Relaxed surfaces of BaCO3 (R-3c)

Miller indices refer to the conventional cell with roughly a = 5.5 Å, c = 19.8 Å. A slab's termination, or an adsorbate's site, needn't be the most stable one. Unless it was free, the lattice is the bulk crystal's, which may come from another functional.

A (10-14) slab (6 Ba, 6 C and 18 O atoms), relaxed in r2SCAN with the first 10 atoms held:
30
Lattice="5.4035 0 0 0 9.1867 0 0 0 24.3075" pbc="T T F"
O 2.057 1.539 11.335
O 3.346 6.132 11.335
Ba 0 0 12.154
C 2.702 2.297 12.154
O 3.99 2.297 12.154
Ba 0 4.593 12.154
O 1.413 6.89 12.154
C 2.702 6.89 12.154
O 2.057 3.055 12.973
O 3.346 7.648 12.973
O 0.084 2.481 8.282
O 5.32 7.074 8.282
Ba 2.739 1.735 8.905
Ba 2.664 6.329 8.905
C 0.031 3.532 9.016
C 5.372 8.126 9.016
O 4.291 4.03 9.362
O 1.112 8.623 9.362
O 1.13 4.066 9.465
O 4.273 8.659 9.465
O 1.13 0.527 14.842
O 4.273 5.121 14.842
O 4.291 0.563 14.945
O 1.112 5.157 14.945
C 0.031 1.061 15.292
C 5.372 5.654 15.292
Ba 2.739 2.858 15.403
Ba 2.664 7.452 15.403
O 0.084 2.113 16.025
O 5.32 6.706 16.025

A (10-17) slab (20 Ba, 20 C and 60 O atoms), relaxed in r2SCAN with the first 34 atoms held:
100
Lattice="10.807 0 0 -2.7017 12.8331 0 0 0 28.0937" pbc="T T F"
O -1.413 10.176 12.203
C 2.702 10.176 12.203
O 3.99 10.176 12.203
C 8.105 10.176 12.203
O 3.346 4.801 12.846
O 8.75 4.801 12.846
Ba 0 7.963 12.817
Ba 5.403 7.963 12.817
O 2.057 11.126 12.789
O 7.461 11.126 12.789
O 1.413 5.75 13.432
C 2.702 5.75 13.432
O 6.817 5.75 13.432
C 8.105 5.75 13.432
Ba 0 3.537 14.047
Ba 5.403 3.537 14.047
O 3.346 6.7 14.018
O 8.75 6.7 14.018
O 2.057 0.375 14.075
O 7.461 0.375 14.075
C 2.702 1.324 14.662
O 3.99 1.324 14.662
C 8.105 1.324 14.662
O 9.394 1.324 14.662
O 2.057 2.274 15.248
O 7.461 2.274 15.248
O 0.644 8.782 15.305
O 6.048 8.782 15.305
Ba 2.702 11.945 15.276
Ba 8.105 11.945 15.276
O -1.289 9.732 15.891
C 0 9.732 15.891
O 4.115 9.732 15.891
C 5.403 9.732 15.891
O 6.774 10.206 7.668
Ba -2.532 12.249 8.379
C 5.828 10.449 8.514
O -1.373 9.855 8.574
O 0.851 9.611 8.658
O 4.974 9.548 8.794
C -0.182 10.316 8.811
O 5.841 11.591 9.134
Ba 7.649 8.088 9.234
O -0.119 11.565 9.189
O 4.178 5.494 9.253
O 6.435 5.474 9.334
O -0.045 4.833 9.423
Ba 2.855 8.205 9.353
C 5.295 5.979 9.65
C -0.069 5.962 10.038
O 1.178 1.404 10.163
O 9.75 1.356 10.152
O -1.201 6.528 10.313
Ba 8.357 3.953 10.429
O 1.039 6.498 10.439
O 5.28 7.068 10.368
Ba 2.419 3.999 10.508
C 0.046 1.827 10.624
O 5.482 0.556 10.851
C 5.442 1.742 11.325
O 0.026 2.741 11.53
Ba 5.226 12.468 11.545
O 4.304 2.313 11.56
O 6.545 2.362 11.629
O 2.067 9.206 11.648
O 7.457 9.225 11.601
Ba 0.269 12.548 11.566
O 0.635 10.702 16.445
O 9.666 4.712 16.465
O 1.1 4.762 16.534
Ba 2.433 7.36 16.527
Ba 8.283 7.439 16.549
O 6.051 10.683 16.493
O 5.377 4.333 16.564
C -0.039 5.333 16.769
O -0.078 6.518 17.243
C 5.358 5.248 17.469
Ba 2.984 3.075 17.586
O 0.123 0.007 17.726
O 4.365 0.576 17.655
Ba 7.853 3.122 17.665
O 6.604 0.547 17.78
O 4.226 5.671 17.93
O 6.461 5.718 17.942
C 5.472 1.113 18.056
C 0.108 1.096 18.444
O 5.448 2.242 18.671
Ba -0.153 11.703 18.741
O 1.226 1.58 18.84
O 9.775 1.6 18.759
O 2.821 8.343 18.905
Ba 5.86 11.82 18.86
O 7.667 8.317 18.96
C 2.884 9.592 19.283
O 8.534 10.359 19.3
O 1.851 10.296 19.436
O 4.075 10.052 19.52
C 7.68 9.459 19.58
Ba 5.234 7.659 19.715
O 6.734 9.702 20.425
